Relaxed point defects in CuAl4Ti5 (P4/m)

Each is one defect in a periodic cell, named by the atoms that it adds and removes. Nearby atoms may have rearranged, and its site needn't be the most stable one. Unless it was free, the lattice is the bulk crystal's, which may come from another functional.

One Ti vacancy (Al32Cu8Ti39, net moment 1.4 μB), relaxed in r2SCAN:
79
Lattice="6.1326 -6.1039 8.3199 -6.2024 -6.1737 -8.3199 -0.1396 -24.5552 -16.6399" pbc="T T T"
Ti -5.656 -28.867 -22.88
Al -3.921 -29.503 -20.802
Al -5.115 -26.973 -20.8
Ti -2.017 -30.094 -18.736
Ti -3.241 -27.642 -18.692
Ti -4.464 -25.19 -18.736
Ti -5.682 -22.783 -18.733
Cu -0.185 -30.696 -16.643
Al -1.367 -28.329 -16.636
Al -2.544 -25.773 -16.636
Al -3.877 -23.371 -16.641
Al -5.091 -20.84 -16.636
Ti 0.447 -28.921 -14.56
Ti -0.749 -26.399 -14.56
Ti -1.915 -23.955 -14.56
Ti -3.206 -21.503 -14.56
Ti -4.497 -19.052 -14.56
Ti -5.663 -16.607 -14.56
Al 2.252 -29.49 -12.486
Al 1.055 -26.943 -12.479
Cu -0.136 -24.564 -12.478
Al -1.321 -22.166 -12.484
Al -2.535 -19.636 -12.478
Cu -0.115 -18.418 -12.477
Al -3.868 -17.233 -12.483
Al -5.044 -14.678 -12.483
Ti 4.176 -30.064 -10.389
Ti 2.927 -27.607 -10.402
Ti 1.677 -25.151 -10.389
Ti 0.485 -22.722 -10.415
Ti -0.729 -20.223 -10.387
Ti -1.947 -17.817 -10.384
Ti -3.171 -15.364 -10.428
Ti -4.395 -12.912 -10.384
Ti -5.613 -10.506 -10.387
Al 4.812 -28.27 -8.316
Al 3.598 -25.74 -8.322
Al 2.265 -23.337 -8.316
Al 1.088 -20.782 -8.317
Cu -0.094 -18.415 -8.323
Al -1.296 -16.034 -8.319
Al -2.491 -13.503 -8.318
Al -3.81 -11.108 -8.314
Al -5.008 -8.561 -8.32
Cu -6.199 -6.182 -8.321
Ti 5.418 -26.324 -6.24
Ti 4.172 -23.936 -6.24
Ti 2.962 -21.468 -6.24
Ti 1.751 -19.001 -6.24
Ti 0.505 -16.613 -6.24
Ti -0.756 -14.139 -6.24
Ti -1.887 -11.7 -6.24
Ti -3.136 -9.226 -6.24
Ti -4.385 -6.751 -6.24
Al 4.835 -22.155 -4.163
Al 3.658 -19.6 -4.164
Cu -0.094 -18.415 -4.157
Al 2.325 -17.197 -4.158
Al 1.111 -14.667 -4.164
Cu -0.074 -12.269 -4.158
Al -1.264 -9.89 -4.159
Al -2.462 -7.343 -4.166
Ti 5.438 -20.215 -2.065
Ti 4.246 -17.786 -2.091
Ti 2.996 -15.33 -2.078
Ti 1.747 -12.873 -2.091
Ti 0.555 -10.444 -2.065
Ti -0.66 -7.945 -2.093
Cu 6.059 -18.373 -0.001
Al 4.868 -15.994 -0.001
Al 3.671 -13.447 0.006
Al 2.352 -11.052 0.002
Al 1.157 -8.522 0
Ti 5.476 -14.016 2.08
Ti 4.235 -11.58 2.08
Ti 1.828 -6.802 2.08
Al 4.906 -9.86 4.16
Al 3.711 -7.33 4.158
Ti 5.508 -7.937 6.225

One Cu vacancy (Al32Cu7Ti40), relaxed in r2SCAN:
79
Lattice="6.1326 -6.1039 8.3199 -6.2024 -6.1737 -8.3199 -0.1396 -24.5552 -16.6399" pbc="T T T"
Ti -5.716 -28.884 -22.95
Al -3.94 -29.516 -20.835
Al -5.114 -26.976 -20.81
Ti -2.02 -30.103 -18.734
Ti -3.264 -27.654 -18.741
Ti -4.502 -25.178 -18.733
Ti -5.688 -22.752 -18.733
Al -1.381 -28.334 -16.64
Al -2.662 -25.824 -16.64
Al -3.911 -23.36 -16.64
Al -5.077 -20.802 -16.64
Ti -0.766 -26.4 -14.63
Ti -2 -23.955 -14.627
Ti 0.439 -28.898 -14.55
Ti -3.22 -21.475 -14.545
Ti -4.453 -19.029 -14.533
Ti -5.669 -16.641 -14.538
Cu -0.14 -24.555 -12.566
Al 2.252 -29.474 -12.47
Al 1.047 -26.919 -12.514
Al -1.326 -22.192 -12.514
Al -2.532 -19.636 -12.47
Cu -0.105 -18.416 -12.48
Al -5.045 -14.699 -12.47
Al -3.87 -17.239 -12.445
Ti 2.913 -27.579 -10.415
Ti 1.68 -25.133 -10.427
Ti 0.464 -22.744 -10.422
Ti -0.724 -20.254 -10.413
Ti -1.909 -17.828 -10.413
Ti -3.148 -15.353 -10.421
Ti -4.392 -12.904 -10.414
Ti -5.624 -10.516 -10.41
Ti 4.132 -30.059 -10.332
Al 4.748 -28.178 -8.32
Al 3.599 -25.713 -8.32
Al 2.253 -23.333 -8.32
Al 1.063 -20.804 -8.32
Cu -0.105 -18.416 -8.32
Al -1.272 -16.029 -8.32
Al -2.462 -13.5 -8.32
Cu -0.07 -12.278 -8.32
Al -3.809 -11.119 -8.32
Al -4.957 -8.655 -8.32
Ti -4.342 -6.773 -6.307
Ti 5.414 -26.316 -6.23
Ti 4.182 -23.93 -6.226
Ti 2.938 -21.48 -6.219
Ti 1.7 -19.005 -6.227
Ti 0.514 -16.579 -6.227
Ti -0.673 -14.088 -6.218
Ti -1.889 -11.7 -6.213
Ti -3.122 -9.254 -6.225
Al 4.835 -22.134 -4.17
Al 3.661 -19.594 -4.195
Al 2.322 -17.197 -4.17
Al -2.462 -7.358 -4.17
Cu -0.035 -6.139 -4.16
Al 1.117 -14.641 -4.126
Cu -0.07 -12.278 -4.073
Al -1.256 -9.914 -4.126
Ti 5.459 -20.192 -2.102
Ti 4.243 -17.804 -2.107
Ti 3.01 -15.358 -2.095
Ti -0.648 -7.935 -2.09
Ti 1.791 -12.877 -2.012
Ti 0.557 -10.434 -2.009
Al 4.867 -16.031 0
Al 3.701 -13.473 0
Al 2.453 -11.009 0
Al 1.172 -8.499 0
Cu -0.035 -6.139 0
Ti 5.479 -14.081 2.093
Ti 4.293 -11.654 2.093
Ti 3.055 -9.179 2.101
Ti 1.811 -6.73 2.094
Al 4.905 -9.856 4.17
Al 3.731 -7.316 4.195
Ti 5.506 -7.948 6.311

One Al vacancy (Al31Cu8Ti40), relaxed in r2SCAN:
79
Lattice="6.1326 -6.1039 8.3199 -6.2024 -6.1737 -8.3199 -0.1396 -24.5552 -16.6399" pbc="T T T"
Ti -5.738 -28.902 -22.872
Al -3.91 -29.498 -20.818
Al -5.117 -26.961 -20.799
Ti -2 -30.099 -18.735
Ti -3.233 -27.647 -18.737
Ti -4.478 -25.179 -18.705
Ti -5.711 -22.767 -18.639
Cu -0.177 -30.685 -16.64
Al -1.368 -28.32 -16.64
Al -2.543 -25.785 -16.64
Al -3.87 -23.369 -16.64
Al -5.061 -20.807 -16.64
Ti -1.967 -23.974 -14.554
Ti -3.203 -21.502 -14.556
Ti 0.43 -28.873 -14.542
Ti -0.752 -26.382 -14.538
Ti -4.432 -19.028 -14.547
Ti -5.658 -16.628 -14.545
Al 2.223 -29.475 -12.461
Al 1.051 -26.939 -12.46
Cu -0.138 -24.551 -12.48
Al -1.343 -22.171 -12.48
Al -2.517 -19.623 -12.466
Cu -0.11 -18.408 -12.455
Al -3.84 -17.22 -12.461
Al -5.047 -14.683 -12.48
Ti 4.165 -30.078 -10.406
Ti 2.929 -27.606 -10.403
Ti 1.701 -25.132 -10.413
Ti 0.475 -22.732 -10.415
Ti -0.724 -20.237 -10.388
Ti -3.179 -15.355 -10.372
Ti -4.416 -12.892 -10.409
Ti -5.633 -10.491 -10.417
Ti -1.931 -17.828 -10.336
Al 4.801 -28.281 -8.32
Al 3.608 -25.737 -8.32
Al 2.278 -23.337 -8.32
Al 1.109 -20.829 -8.32
Cu -0.062 -18.516 -8.32
Al -2.501 -13.477 -8.32
Cu -0.07 -12.283 -8.32
Al -3.828 -11.092 -8.32
Al -5.021 -8.544 -8.32
Ti 1.724 -19.006 -6.254
Ti 0.492 -16.594 -6.32
Ti -0.68 -14.072 -6.259
Ti 5.407 -26.33 -6.235
Ti 4.202 -23.925 -6.224
Ti 2.969 -21.473 -6.222
Ti -1.902 -11.689 -6.23
Ti -3.145 -9.233 -6.233
Ti -4.377 -6.758 -6.226
Cu -0.11 -18.408 -4.185
Al 2.292 -17.198 -4.178
Al 1.121 -14.662 -4.179
Cu -0.069 -12.274 -4.16
Al -1.273 -9.893 -4.159
Al -2.447 -7.345 -4.173
Al 4.84 -22.148 -4.108
Al 3.641 -19.605 -4.15
Ti 5.453 -20.176 -2.061
Ti 4.23 -17.793 -2.089
Ti 2.988 -15.336 -2.086
Ti 1.755 -12.862 -2.094
Ti 0.534 -10.451 -2.088
Ti -0.656 -7.949 -2.084
Al 4.87 -16.016 0
Al 3.663 -13.477 0
Cu -0.067 -12.276 0
Al 2.311 -11.068 0
Al 1.154 -8.507 0
Ti 4.271 -11.655 2.016
Ti 5.478 -14.063 2.068
Ti 3.024 -9.181 2.052
Ti 1.787 -6.719 2.089
Al 4.909 -9.87 4.109
Al 3.711 -7.328 4.15
Ti 5.52 -7.931 6.219
